Relaxed crystal structures

Sr2MnO3Cl (P4/nmm), relaxed in PBE:
{"group": "P4/nmm", "origin": 2, "cell": {"a": 3.898, "c": 14.997}, "sites": [["Sr", "2c", 0.25, 0.25, 0.0911], ["Sr", "2c", 0.25, 0.25, 0.3349], ["Mn", "2c", 0.25, 0.25, 0.7952], ["O", "2c", 0.25, 0.25, 0.9266], ["O", "4f", 0.75, 0.25, 0.224], ["Cl", "2c", 0.25, 0.25, 0.5827]]}

Mn3GeO6 (R3), relaxed in PBE:
{"group": "R3", "cell": {"a": 5.035, "c": 14.266}, "sites": [["Mn", "3a", 0, 0, 0.362], ["Mn", "3a", 0, 0, 0.635], ["Mn", "3a", 0, 0, 0.1553], ["Ge", "3a", 0, 0, 0.8399], ["O", "9b", 0.3199, 0.0267, 0.2386], ["O", "9b", 0.6799, 0.9674, 0.7536]]}

MgNiMn2O6 (R3), relaxed in PBE:
{"group": "R3", "cell": {"a": 4.937, "c": 13.736}, "sites": [["Ni", "3a", 0, 0, 0.354], ["Mg", "3a", 0, 0, 0.6409], ["Mn", "3a", 0, 0, 0.1546], ["Mn", "3a", 0, 0, 0.8421], ["O", "9b", 0.315, 0.0233, 0.2425], ["O", "9b", 0.6839, 0.9834, 0.7532]]}

LiMn2CrO6 (R3), relaxed in PBE:
{"group": "R3", "cell": {"a": 4.895, "c": 13.54}, "sites": [["Cr", "3a", 0, 0, 0.354], ["Li", "3a", 0, 0, 0.6362], ["Mn", "3a", 0, 0, 0.1581], ["Mn", "3a", 0, 0, 0.8459], ["O", "9b", 0.3125, 0.0312, 0.2512], ["O", "9b", 0.6812, 0.9997, 0.7594]]}
